Relaxed structures from a DFT study of interstitial Si at the C core of the basal 90° Shockley partial in SiC (P63mc)

They can include metastable forms and reference structures, such as a clean host or a free molecule. Learned potentials proposed many of the starting structures, and made any amorphous part.

The defect in the dipole's cell (C448Si449, charge +1, net moment 1 μB), relaxed in r2SCAN:
897
Lattice="19.5527 -20.1928 -1.5565 17.7566 20.1928 1.5522 0 0 12.3107" pbc="T T T"
Si 8.981 -2.373 -0.163
C 17.576 -17.963 -0.009
Si 19.365 -17.339 -0.002
C 19.455 -15.446 -0.005
Si 15.939 -14.791 -0.008
Si 21.242 -14.819 -0.005
C 15.971 -12.901 -0.009
C 21.284 -12.918 -0.009
Si 14.207 -12.271 -0.009
Si 19.511 -12.284 -0.009
Si 24.856 -12.31 -0.014
C 14.205 -10.396 -0.011
C 19.52 -10.392 -0.011
C 24.867 -10.399 -0.012
Si 12.43 -9.788 -0.011
Si 17.741 -9.761 -0.011
Si 23.084 -9.754 -0.011
Si 28.433 -9.759 -0.015
C 12.412 -7.912 -0.016
C 17.718 -7.868 -0.012
C 23.075 -7.844 -0.011
C 28.44 -7.831 -0.009
Si 8.88 -7.354 -0.018
Si 14.171 -7.278 -0.012
Si 19.489 -7.238 -0.012
Si 24.857 -7.197 -0.009
Si 30.231 -7.203 -0.017
C 8.883 -5.493 -0.035
C 14.127 -5.399 -0.014
C 19.435 -5.349 -0.014
C 24.828 -5.286 -0.005
C 30.256 -5.288 -0.02
Si 10.643 -4.884 -0.016
Si 5.394 -4.825 -0.006
Si 15.875 -4.745 -0.014
Si 21.202 -4.706 -0.013
Si 32.075 -4.688 -0.009
Si 26.617 -4.618 0.03
C 10.651 -3.049 -0.017
C 5.467 -2.929 0.005
C 15.775 -2.853 -0.013
C 21.088 -2.811 -0.018
C 32.157 -2.782 -0.013
Si 13.993 -2.253 -0.016
Si 3.755 -2.243 0.02
Si 19.272 -2.197 -0.018
Si 24.643 -2.117 0.009
Si 30.369 -2.106 -0.027
C 13.803 -0.362 -0.008
C 19.072 -0.312 -0.022
C 35.995 -0.303 0
C 26.563 -2.684 0.09
C 3.967 -0.342 0.054
Si 5.778 0.271 0.057
Si 27.171 0.537 0.369
Si 9.47 0.254 0.983
C 8.079 -2.965 1.442
Si 25.082 0.533 1.401
C 8.989 2.092 1.411
C 20.23 -17.979 1.541
Si 22.037 -17.358 1.547
C 22.122 -15.464 1.536
C 16.806 -15.429 1.53
Si 18.583 -14.804 1.531
Si 23.921 -14.845 1.531
C 13.328 -12.879 1.53
C 18.623 -12.908 1.529
C 23.955 -12.937 1.527
Si 16.856 -12.276 1.528
Si 22.178 -12.292 1.529
C 11.552 -10.409 1.531
C 16.859 -10.393 1.528
C 22.191 -10.393 1.528
C 27.541 -10.408 1.524
Si 9.775 -9.815 1.528
Si 15.083 -9.77 1.529
Si 20.408 -9.759 1.528
Si 25.761 -9.753 1.526
C 9.767 -7.951 1.518
C 15.06 -7.885 1.527
C 20.39 -7.86 1.528
C 25.761 -7.832 1.529
Si 11.53 -7.327 1.529
Si 16.823 -7.252 1.527
Si 22.167 -7.225 1.528
Si 27.547 -7.186 1.534
C 6.26 -5.466 1.523
C 11.508 -5.462 1.53
C 16.771 -5.367 1.526
C 22.118 -5.33 1.528
C 27.554 -5.268 1.546
Si 8.029 -4.869 1.489
Si 13.242 -4.781 1.525
Si 18.528 -4.724 1.525
Si 23.891 -4.676 1.531
Si 29.381 -4.655 1.533
C 13.165 -2.887 1.527
C 18.418 -2.832 1.523
C 23.776 -2.782 1.532
C 29.451 -2.758 1.534
Si 6.339 -2.377 1.541
Si 11.393 -2.311 1.515
Si 16.623 -2.214 1.524
Si 21.941 -2.175 1.527
Si 33.108 -2.172 1.531
C 11.155 -0.415 1.535
C 16.435 -0.327 1.521
C 21.698 -0.294 1.523
C 33.353 -0.279 1.504
Si 14.643 0.297 1.522
Si 19.903 0.328 1.528
Si 35.15 0.339 1.53
Si 29.923 0.396 1.525
C 14.415 2.19 1.516
C 19.733 2.22 1.532
C 24.915 2.385 1.55
Si 5.178 2.825 1.549
Si 10.794 2.777 1.502
Si 16.18 2.832 1.524
Si 21.477 2.863 1.534
Si 31.857 2.897 1.546
C 5.25 4.712 1.541
C 10.699 4.67 1.52
C 16.083 4.72 1.532
C 21.402 4.747 1.543
C 31.922 4.783 1.545
Si 7.067 5.297 1.526
Si 12.487 5.329 1.529
Si 17.852 5.359 1.536
Si 28.429 5.458 1.55
C 7.084 7.221 1.535
C 12.449 7.235 1.536
C 17.804 7.253 1.541
C 28.429 7.324 1.546
Si 10.659 7.861 1.534
Si 16.02 7.875 1.539
Si 21.344 7.882 1.546
C 10.659 9.775 1.54
C 16.007 9.768 1.543
C 21.327 9.761 1.547
C 26.644 9.771 1.545
Si 14.23 10.407 1.542
Si 19.556 10.392 1.546
Si 24.868 10.374 1.547
C 24.866 12.242 1.545
C 14.247 12.312 1.547
Si 16.034 12.93 1.549
C 2.869 -2.874 1.556
Si 27.658 -2.092 1.607
C 6.58 -0.45 1.602
C 1.32 -0.318 1.561
Si 3.113 0.308 1.572
C 3.352 2.197 1.563
C 30.083 2.29 1.56
Si 26.666 2.991 1.602
C 26.669 4.846 1.575
Si 23.152 5.4 1.551
C 23.12 7.278 1.551
Si 26.653 7.91 1.552
C 19.566 12.284 1.55
Si 21.341 12.89 1.551
C 16.086 14.824 1.554
C 21.378 14.775 1.556
Si 17.878 15.447 1.557
C 17.988 17.345 1.565
Si 16.24 17.995 1.558
C 28.154 -0.239 1.738
C 7.989 -0.318 1.934
Si 8.885 -7.364 3.05
C 8.884 -5.506 3.031
Si 24.683 -2.12 3.042
C 24.413 -0.238 2.998
C 30.815 -0.248 3.016
Si 12.01 0.271 3.039
Si 22.559 0.359 3.043
C 11.73 2.163 3.041
Si 8.013 2.668 3.017
C 7.985 4.607 3.046
C 17.572 -17.962 3.07
Si 19.362 -17.337 3.075
C 19.452 -15.445 3.071
Si 15.949 -14.777 3.069
Si 21.239 -14.818 3.071
C 15.977 -12.892 3.069
C 21.282 -12.918 3.067
Si 14.209 -12.272 3.07
Si 19.51 -12.284 3.068
Si 24.859 -12.311 3.061
C 14.206 -10.398 3.069
C 19.519 -10.392 3.068
C 24.869 -10.4 3.065
Si 12.432 -9.79 3.07
Si 17.741 -9.762 3.067
Si 23.085 -9.755 3.066
Si 28.434 -9.757 3.065
C 12.414 -7.918 3.068
C 17.718 -7.869 3.067
C 23.076 -7.845 3.067
C 28.44 -7.83 3.074
Si 14.171 -7.275 3.066
Si 19.488 -7.239 3.067
Si 24.858 -7.199 3.067
Si 30.232 -7.203 3.076
C 14.128 -5.393 3.064
C 19.433 -5.35 3.066
C 24.83 -5.289 3.067
C 30.258 -5.288 3.085
Si 5.387 -4.874 3.063
Si 10.629 -4.851 3.06
Si 15.875 -4.741 3.064
Si 21.199 -4.707 3.066
Si 32.081 -4.695 3.077
Si 26.62 -4.62 3.075
C 5.459 -2.999 3.059
C 10.595 -2.958 3.059
C 15.777 -2.848 3.063
C 21.082 -2.816 3.065
C 32.176 -2.801 3.082
C 26.571 -2.689 3.078
Si 8.834 -2.482 3.067
Si 3.765 -2.261 3.094
Si 13.997 -2.236 3.06
Si 19.268 -2.198 3.065
Si 30.407 -2.11 3.071
C 3.956 -0.354 3.118
C 13.805 -0.346 3.051
C 19.056 -0.314 3.062
C 35.991 -0.301 3.082
Si 0.489 0.323 3.104
Si 5.708 0.317 3.092
Si 17.264 0.315 3.066
Si 32.557 0.363 3.055
C 6.09 2.166 3.068
C 17.082 2.208 3.066
C 22.36 2.245 3.076
C 32.709 2.258 3.079
C 27.529 2.378 3.148
Si 13.507 2.817 3.058
Si 18.837 2.845 3.069
Si 24.076 2.927 3.099
Si 34.482 2.874 3.08
Si 29.278 3.001 3.094
C 13.406 4.707 3.067
C 18.75 4.731 3.075
C 24.035 4.798 3.101
C 29.302 4.853 3.085
Si 9.779 5.293 3.061
Si 15.181 5.352 3.072
Si 20.508 5.371 3.08
Si 25.786 5.442 3.109
Si 31.072 5.439 3.084
C 9.764 7.215 3.071
C 15.133 7.25 3.078
C 20.466 7.259 3.083
C 25.772 7.308 3.095
Si 7.983 7.866 3.072
Si 13.345 7.875 3.076
Si 18.687 7.877 3.081
Si 23.996 7.897 3.089
Si 29.313 7.919 3.086
C 13.335 9.776 3.08
C 18.671 9.763 3.083
C 23.983 9.763 3.085
Si 11.554 10.424 3.08
Si 16.897 10.4 3.083
Si 22.21 10.382 3.086
C 11.566 12.346 3.085
C 16.913 12.298 3.087
C 22.215 12.265 3.088
Si 18.692 12.913 3.089
Si 23.992 12.852 3.081
Si 13.362 12.954 3.085
C 18.741 14.805 3.094
C 13.405 14.853 3.088
Si 20.522 15.418 3.096
Si 15.213 15.468 3.092
C 15.319 17.366 3.095
Si 18.89 17.977 3.105
C 8.399 -0.599 3.252
Si 27.875 0.565 3.443
Si 9.498 0.207 4.505
Si 29.967 0.542 4.474
C 9.01 2.079 4.544
C 20.229 -17.977 4.611
Si 22.034 -17.355 4.616
C 22.121 -15.462 4.607
C 16.804 -15.431 4.608
Si 18.581 -14.805 4.61
Si 23.92 -14.842 4.602
C 13.324 -12.886 4.609
C 18.622 -12.909 4.608
C 23.954 -12.935 4.599
Si 16.856 -12.276 4.609
Si 22.178 -12.291 4.604
C 11.551 -10.408 4.608
C 16.858 -10.392 4.608
C 22.191 -10.392 4.605
C 27.54 -10.409 4.599
Si 9.775 -9.814 4.607
Si 15.083 -9.768 4.607
Si 20.408 -9.758 4.606
Si 25.761 -9.752 4.603
C 9.764 -7.949 4.597
C 15.059 -7.882 4.606
C 20.392 -7.857 4.605
C 25.76 -7.83 4.607
Si 11.525 -7.317 4.602
Si 16.822 -7.251 4.605
Si 22.169 -7.221 4.606
Si 27.542 -7.177 4.613
C 6.236 -5.502 4.614
C 11.502 -5.446 4.598
C 16.769 -5.365 4.605
C 22.125 -5.325 4.605
C 27.532 -5.244 4.625
Si 8.024 -4.979 4.595
Si 13.241 -4.774 4.6
Si 18.526 -4.723 4.605
Si 23.903 -4.669 4.605
Si 29.335 -4.603 4.61
C 8.052 -3.167 4.578
C 2.881 -2.876 4.636
C 13.167 -2.883 4.597
C 18.412 -2.831 4.604
C 23.81 -2.767 4.596
Si 6.316 -2.572 4.642
C 29.333 -2.63 4.606
Si 11.403 -2.289 4.595
Si 16.615 -2.212 4.605
Si 21.952 -2.173 4.598
Si 33.119 -2.173 4.612
C 11.248 -0.393 4.573
C 1.355 -0.32 4.649
C 16.418 -0.325 4.607
C 21.699 -0.293 4.574
C 33.354 -0.28 4.61
Si 14.618 0.3 4.607
Si 19.901 0.328 4.592
Si 35.149 0.34 4.622
Si 25.122 0.386 4.597
C 3.375 2.187 4.643
C 14.415 2.194 4.604
C 19.727 2.22 4.608
C 24.962 2.284 4.631
C 30.141 2.392 4.622
Si 5.21 2.79 4.645
Si 10.799 2.788 4.583
Si 16.18 2.832 4.608
Si 21.47 2.863 4.612
Si 31.89 2.94 4.619
C 5.265 4.689 4.624
C 10.707 4.678 4.599
C 16.085 4.721 4.612
C 21.399 4.749 4.619
C 31.941 4.812 4.621
Si 7.078 5.285 4.595
Si 12.492 5.335 4.607
Si 17.853 5.359 4.616
Si 23.146 5.412 4.627
Si 28.429 5.448 4.633
C 7.087 7.215 4.606
C 12.453 7.24 4.613
C 17.805 7.253 4.619
C 23.117 7.286 4.627
C 28.429 7.317 4.627
Si 10.662 7.864 4.612
Si 16.022 7.877 4.618
Si 21.341 7.884 4.623
Si 26.654 7.91 4.631
C 10.66 9.778 4.618
C 16.008 9.77 4.621
C 21.325 9.76 4.623
C 26.645 9.771 4.623
Si 14.231 10.41 4.621
Si 19.553 10.389 4.624
Si 24.868 10.371 4.623
C 24.865 12.242 4.621
C 14.247 12.315 4.624
C 19.561 12.278 4.627
Si 16.035 12.931 4.626
Si 21.334 12.877 4.629
C 16.087 14.825 4.63
C 21.369 14.757 4.631
Si 17.88 15.448 4.634
C 17.992 17.347 4.643
Si 16.241 17.995 4.637
Si 27.379 -2.065 4.673
Si 7.091 -0.508 4.729
Si 3.172 0.298 4.681
Si 26.672 2.972 4.675
C 26.666 4.833 4.651
C 26.895 -0.233 4.797
C 8.662 -0.576 5.902
C 17.575 -17.963 6.143
Si 19.364 -17.338 6.148
C 19.454 -15.446 6.147
Si 15.938 -14.791 6.147
Si 21.241 -14.818 6.147
C 15.97 -12.9 6.146
C 21.283 -12.917 6.144
Si 14.206 -12.271 6.146
Si 19.511 -12.283 6.145
Si 24.855 -12.306 6.137
C 14.204 -10.396 6.145
C 19.52 -10.392 6.144
C 24.866 -10.397 6.142
Si 12.429 -9.787 6.147
Si 17.741 -9.76 6.145
Si 23.084 -9.753 6.144
Si 28.433 -9.758 6.14
C 12.409 -7.909 6.144
C 17.719 -7.868 6.144
C 23.075 -7.844 6.145
C 28.44 -7.831 6.147
Si 8.886 -7.379 6.147
Si 14.167 -7.271 6.143
Si 19.489 -7.238 6.144
Si 24.857 -7.197 6.146
Si 30.231 -7.204 6.139
C 8.889 -5.535 6.139
C 14.121 -5.389 6.142
C 19.435 -5.348 6.143
C 30.256 -5.288 6.135
Si 10.624 -4.847 6.134
Si 15.87 -4.74 6.143
Si 21.201 -4.705 6.143
Si 32.075 -4.688 6.146
C 10.592 -2.97 6.121
C 15.766 -2.847 6.143
C 21.087 -2.81 6.139
C 32.157 -2.782 6.141
Si 8.84 -2.429 6.079
Si 13.981 -2.236 6.143
Si 19.269 -2.196 6.141
Si 30.369 -2.106 6.128
C 19.063 -0.311 6.142
C 24.237 -0.262 6.1
C 30.637 -0.215 6.08
Si 22.495 0.35 6.124
Si 32.489 0.374 6.126
C 11.719 2.163 6.133
C 22.351 2.245 6.147
Si 8.011 2.704 6.111
Si 13.496 2.814 6.144
C 7.983 4.632 6.124
C 13.402 4.705 6.147
Si 9.78 5.298 6.14
C 9.766 7.219 6.149
Si 7.983 7.867 6.146
C 24.828 -5.286 6.15
Si 5.378 -4.886 6.177
Si 26.617 -4.618 6.186
C 5.441 -3.02 6.203
C 26.563 -2.684 6.246
Si 3.774 -2.262 6.187
Si 24.643 -2.116 6.165
C 4.051 -0.357 6.237
C 13.775 -0.348 6.151
C 36.003 -0.303 6.153
Si 0.488 0.323 6.171
Si 11.979 0.271 6.152
Si 17.253 0.315 6.15
C 6.118 2.169 6.212
C 17.078 2.208 6.15
C 32.696 2.259 6.157
C 27.517 2.354 6.227
Si 18.836 2.842 6.151
Si 24.071 2.932 6.153
Si 29.269 2.948 6.177
Si 34.477 2.872 6.161
C 18.749 4.729 6.156
C 24.032 4.8 6.159
C 29.296 4.821 6.171
Si 15.178 5.349 6.152
Si 20.508 5.37 6.159
Si 25.786 5.44 6.183
Si 31.065 5.428 6.162
C 15.133 7.248 6.156
C 20.466 7.258 6.162
C 25.772 7.307 6.171
Si 13.345 7.872 6.155
Si 18.687 7.875 6.16
Si 23.996 7.895 6.167
Si 29.313 7.921 6.163
C 13.336 9.773 6.159
C 18.67 9.76 6.162
C 23.982 9.761 6.163
Si 11.556 10.419 6.159
Si 16.897 10.399 6.162
Si 22.206 10.373 6.164
C 22.204 12.249 6.167
C 11.572 12.335 6.163
C 16.912 12.297 6.165
Si 23.978 12.829 6.165
Si 18.691 12.911 6.167
Si 13.365 12.951 6.166
C 13.411 14.849 6.17
C 18.742 14.803 6.172
Si 20.526 15.412 6.176
Si 15.216 15.466 6.17
C 15.326 17.364 6.175
Si 18.901 17.976 6.185
Si 5.888 0.298 6.453
Si 27.171 0.537 6.524
Si 9.236 0.2 7.476
C 8.018 -3.086 7.609
Si 25.082 0.533 7.556
C 8.962 2.1 7.621
C 20.224 -17.978 7.69
Si 22.029 -17.355 7.694
C 22.118 -15.46 7.687
C 16.806 -15.429 7.685
Si 18.583 -14.804 7.685
Si 23.915 -14.835 7.682
C 13.328 -12.88 7.686
C 18.623 -12.909 7.684
C 23.953 -12.93 7.68
Si 16.856 -12.276 7.684
Si 22.176 -12.289 7.683
C 11.551 -10.41 7.686
C 16.859 -10.393 7.683
C 22.19 -10.391 7.683
C 27.54 -10.408 7.678
Si 9.775 -9.816 7.691
Si 15.083 -9.77 7.683
Si 20.407 -9.758 7.683
Si 25.76 -9.752 7.681
C 9.766 -7.953 7.689
C 15.06 -7.885 7.68
C 20.39 -7.859 7.683
C 25.761 -7.831 7.684
Si 11.522 -7.312 7.684
Si 16.822 -7.251 7.681
Si 22.166 -7.224 7.683
Si 27.547 -7.187 7.69
C 6.239 -5.501 7.705
C 11.493 -5.439 7.679
C 16.769 -5.365 7.68
C 22.118 -5.33 7.683
C 27.554 -5.268 7.702
Si 8.005 -4.922 7.659
Si 13.23 -4.77 7.678
Si 18.525 -4.723 7.681
Si 23.891 -4.676 7.687
Si 29.381 -4.655 7.688
C 2.867 -2.881 7.713
C 13.139 -2.876 7.677
C 18.411 -2.829 7.68
C 23.776 -2.782 7.688
C 29.451 -2.758 7.689
Si 6.329 -2.395 7.728
Si 11.358 -2.281 7.663
Si 16.61 -2.211 7.682
Si 21.941 -2.175 7.683
Si 33.108 -2.172 7.684
C 11.071 -0.394 7.659
C 1.33 -0.319 7.711
C 16.395 -0.325 7.692
C 21.698 -0.293 7.679
C 33.352 -0.279 7.657
Si 3.13 0.303 7.734
Si 14.576 0.294 7.704
Si 19.901 0.329 7.685
Si 35.149 0.339 7.68
Si 29.923 0.396 7.68
C 3.353 2.195 7.711
C 14.398 2.187 7.691
C 19.733 2.221 7.689
C 30.083 2.29 7.715
C 24.915 2.385 7.705
Si 5.178 2.822 7.719
Si 10.759 2.764 7.667
Si 16.169 2.827 7.69
Si 21.477 2.863 7.69
Si 31.857 2.897 7.701
C 5.25 4.712 7.7
C 10.694 4.665 7.68
C 16.078 4.717 7.692
C 21.402 4.747 7.699
C 26.669 4.846 7.73
C 31.922 4.783 7.701
Si 7.064 5.309 7.664
Si 12.48 5.324 7.687
Si 17.848 5.356 7.695
Si 23.152 5.399 7.707
Si 28.429 5.458 7.705
C 7.082 7.229 7.68
C 12.448 7.233 7.691
C 17.803 7.25 7.698
C 23.121 7.278 7.706
C 28.429 7.323 7.701
Si 10.66 7.861 7.691
Si 16.019 7.873 7.697
Si 21.343 7.879 7.702
Si 26.654 7.911 7.708
C 10.659 9.776 7.697
C 16.007 9.766 7.701
C 21.325 9.755 7.703
C 26.645 9.772 7.702
Si 14.23 10.407 7.7
Si 19.552 10.385 7.703
Si 24.867 10.368 7.704
C 24.863 12.235 7.704
C 14.247 12.311 7.704
C 19.558 12.273 7.706
Si 16.034 12.929 7.705
Si 21.33 12.871 7.707
C 21.362 14.747 7.713
C 16.087 14.823 7.709
Si 17.88 15.445 7.712
C 17.994 17.343 7.718
Si 16.245 17.994 7.712
Si 27.658 -2.092 7.762
Si 26.666 2.991 7.757
C 28.154 -0.239 7.893
C 6.686 -0.556 8.022
C 8.188 -0.55 8.748
Si 8.772 -2.371 9.116
Si 7.928 2.737 9.149
C 17.572 -17.962 9.224
Si 19.361 -17.338 9.229
C 19.452 -15.445 9.226
Si 15.949 -14.778 9.225
Si 21.239 -14.817 9.226
C 15.977 -12.893 9.224
C 21.282 -12.917 9.223
Si 14.209 -12.272 9.225
Si 19.51 -12.284 9.224
Si 24.854 -12.304 9.216
C 14.206 -10.397 9.223
C 19.519 -10.392 9.223
C 24.867 -10.396 9.22
Si 12.431 -9.789 9.222
Si 17.74 -9.762 9.222
Si 23.083 -9.753 9.222
Si 28.432 -9.759 9.221
C 12.413 -7.915 9.216
C 17.718 -7.869 9.221
C 23.075 -7.844 9.222
C 28.44 -7.831 9.23
Si 8.88 -7.354 9.223
Si 14.17 -7.276 9.216
Si 19.488 -7.239 9.221
Si 24.858 -7.199 9.223
Si 30.231 -7.204 9.231
C 8.871 -5.494 9.21
C 14.125 -5.397 9.211
C 19.433 -5.349 9.22
C 24.831 -5.289 9.223
C 30.258 -5.288 9.24
Si 5.388 -4.841 9.245
Si 10.605 -4.827 9.208
Si 15.87 -4.741 9.217
Si 21.199 -4.707 9.221
Si 32.081 -4.695 9.232
Si 26.62 -4.621 9.23
C 10.55 -2.927 9.204
C 15.762 -2.846 9.216
C 21.08 -2.815 9.22
C 32.176 -2.801 9.236
C 26.571 -2.689 9.233
Si 13.971 -2.241 9.216
Si 19.265 -2.198 9.219
Si 24.684 -2.12 9.197
Si 30.407 -2.11 9.226
C 13.687 -0.358 9.25
C 19.051 -0.314 9.215
C 35.984 -0.301 9.231
C 24.415 -0.238 9.152
C 30.815 -0.248 9.171
Si 0.478 0.323 9.248
Si 17.255 0.314 9.22
Si 22.562 0.359 9.197
Si 32.557 0.363 9.209
C 6.052 2.135 9.241
C 11.666 2.125 9.224
C 17.081 2.207 9.223
C 22.361 2.245 9.231
C 32.709 2.257 9.234
Si 13.463 2.789 9.228
Si 18.836 2.844 9.225
Si 34.482 2.874 9.234
Si 29.278 3 9.249
C 7.952 4.65 9.19
C 13.383 4.685 9.226
C 18.748 4.73 9.232
C 29.303 4.853 9.24
Si 9.762 5.286 9.215
Si 15.166 5.339 9.231
Si 20.507 5.371 9.237
Si 31.072 5.439 9.239
C 9.761 7.211 9.228
C 15.126 7.241 9.234
C 20.465 7.258 9.24
Si 7.98 7.866 9.225
Si 13.337 7.865 9.234
Si 18.686 7.875 9.238
Si 23.996 7.895 9.246
Si 29.313 7.918 9.241
C 13.332 9.77 9.238
C 18.67 9.76 9.241
C 23.982 9.761 9.243
Si 11.553 10.422 9.237
Si 16.897 10.398 9.24
Si 22.207 10.375 9.243
C 11.565 12.345 9.241
C 16.912 12.296 9.244
C 22.206 12.252 9.246
Si 23.981 12.833 9.248
Si 18.69 12.911 9.246
Si 13.362 12.953 9.241
C 13.405 14.853 9.243
Si 15.213 15.467 9.246
C 15.319 17.366 9.247
C 5.46 -2.962 9.269
Si 3.755 -2.259 9.256
C 3.931 -0.355 9.283
Si 11.809 0.226 9.267
C 27.529 2.378 9.304
Si 24.077 2.927 9.254
C 24.036 4.798 9.256
Si 25.787 5.442 9.264
C 25.773 7.308 9.251
C 18.739 14.801 9.251
Si 20.52 15.413 9.254
Si 18.892 17.975 9.259
Si 5.711 0.242 9.357
Si 27.875 0.565 9.598
Si 8.282 0.222 10.475
Si 29.967 0.542 10.629
Si 11.526 -7.319 10.75
C 11.501 -5.451 10.739
Si 8.008 -4.876 10.741
C 8.033 -3.011 10.707
C 21.702 -0.294 10.726
Si 19.905 0.328 10.742
C 8.776 2.086 10.673
Si 10.685 2.69 10.739
Si 7.06 5.304 10.749
C 20.225 -17.977 10.769
Si 22.028 -17.352 10.774
C 22.119 -15.46 10.765
C 16.805 -15.431 10.764
Si 18.583 -14.806 10.766
Si 23.916 -14.836 10.758
C 13.324 -12.885 10.764
C 18.623 -12.91 10.764
C 23.953 -12.931 10.756
Si 16.856 -12.277 10.764
Si 22.177 -12.289 10.761
C 11.551 -10.407 10.762
C 16.859 -10.393 10.762
C 22.19 -10.391 10.761
C 27.539 -10.411 10.757
Si 9.774 -9.812 10.764
Si 15.084 -9.769 10.761
Si 20.408 -9.757 10.761
Si 25.76 -9.752 10.76
C 9.765 -7.946 10.758
C 15.059 -7.884 10.758
C 20.391 -7.857 10.76
C 25.76 -7.83 10.763
Si 16.822 -7.251 10.759
Si 22.169 -7.221 10.761
Si 27.542 -7.178 10.768
C 6.247 -5.473 10.774
C 16.768 -5.366 10.757
C 22.125 -5.325 10.76
C 27.532 -5.244 10.78
Si 13.246 -4.794 10.753
Si 18.525 -4.724 10.758
Si 23.903 -4.669 10.76
Si 29.335 -4.604 10.765
C 2.864 -2.874 10.792
C 13.18 -2.913 10.751
C 18.41 -2.831 10.757
C 23.811 -2.767 10.751
C 29.334 -2.63 10.761
Si 11.417 -2.366 10.759
Si 6.348 -2.306 10.791
Si 16.611 -2.214 10.755
Si 21.953 -2.173 10.751
Si 33.118 -2.173 10.767
Si 27.379 -2.065 10.828
C 1.317 -0.318 10.796
C 16.409 -0.327 10.754
C 33.353 -0.28 10.764
Si 3.112 0.303 10.818
Si 14.599 0.291 10.754
Si 35.147 0.339 10.776
Si 25.123 0.386 10.752
C 3.349 2.193 10.793
C 14.407 2.183 10.755
C 19.731 2.22 10.761
C 24.962 2.284 10.786
C 30.142 2.392 10.778
Si 5.178 2.805 10.786
Si 16.174 2.828 10.76
Si 21.472 2.864 10.767
Si 31.891 2.939 10.775
Si 26.672 2.972 10.831
C 10.657 4.621 10.758
C 5.25 4.701 10.775
C 16.079 4.716 10.767
C 21.4 4.749 10.774
C 26.666 4.833 10.806
C 31.942 4.811 10.777
Si 12.459 5.301 10.762
Si 17.849 5.357 10.771
Si 23.146 5.412 10.783
Si 28.429 5.447 10.789
C 7.08 7.226 10.763
C 12.438 7.218 10.769
C 17.802 7.251 10.776
C 23.117 7.286 10.783
C 28.429 7.316 10.782
Si 10.655 7.859 10.767
Si 16.018 7.872 10.773
Si 21.342 7.884 10.78
Si 26.654 7.909 10.787
C 10.658 9.774 10.773
C 16.006 9.766 10.777
C 21.325 9.76 10.782
C 26.645 9.769 10.781
Si 14.229 10.407 10.776
Si 19.554 10.39 10.78
Si 24.868 10.371 10.783
C 24.865 12.239 10.785
C 14.246 12.313 10.78
C 19.563 12.28 10.784
Si 16.034 12.93 10.782
Si 21.336 12.884 10.785
C 16.085 14.824 10.785
C 21.371 14.766 10.791
Si 17.877 15.447 10.789
C 17.987 17.346 10.795
Si 16.237 17.995 10.789
C 11.043 -0.531 10.914
C 6.545 -0.406 10.882
C 26.896 -0.233 10.953
C 9.532 -0.544 11.571
C 30.638 -0.215 12.236
Si 7.932 2.733 12.249
C 24.237 -0.263 12.255
Si 12.017 0.222 12.313
Si 0.475 0.325 12.329
Si 17.267 0.314 12.29
Si 22.495 0.349 12.278
Si 32.49 0.373 12.283
C 11.697 2.119 12.273
C 6.067 2.153 12.338
C 17.085 2.207 12.297
C 22.352 2.244 12.302
C 32.697 2.259 12.313
Si 13.484 2.801 12.286
Si 18.84 2.842 12.302
Si 24.071 2.931 12.308
Si 29.27 2.948 12.332
Si 34.478 2.871 12.317
C 7.957 4.645 12.289
C 13.39 4.692 12.299
C 18.75 4.729 12.309
C 24.032 4.8 12.315
C 29.296 4.821 12.326
Si 9.763 5.288 12.294
Si 15.171 5.343 12.303
Si 20.509 5.371 12.314
Si 25.786 5.439 12.338
Si 31.065 5.428 12.317
C 9.761 7.212 12.304
C 15.128 7.243 12.31
C 20.466 7.259 12.318
C 25.771 7.306 12.327
Si 7.98 7.864 12.306
Si 13.339 7.865 12.306
Si 18.687 7.877 12.315
Si 23.995 7.896 12.323
Si 29.312 7.921 12.318
C 13.334 9.768 12.312
C 18.671 9.763 12.318
C 23.982 9.762 12.321
Si 11.555 10.418 12.313
Si 16.897 10.399 12.316
Si 22.209 10.381 12.32
C 11.571 12.333 12.318
C 16.912 12.297 12.32
C 22.212 12.262 12.322
Si 18.692 12.914 12.322
Si 23.986 12.852 12.321
Si 13.364 12.951 12.32
C 13.41 14.849 12.325
C 18.74 14.805 12.328
Si 20.521 15.42 12.33
Si 15.215 15.467 12.326
C 15.324 17.365 12.329
Si 18.887 17.977 12.338
C 27.517 2.354 12.382
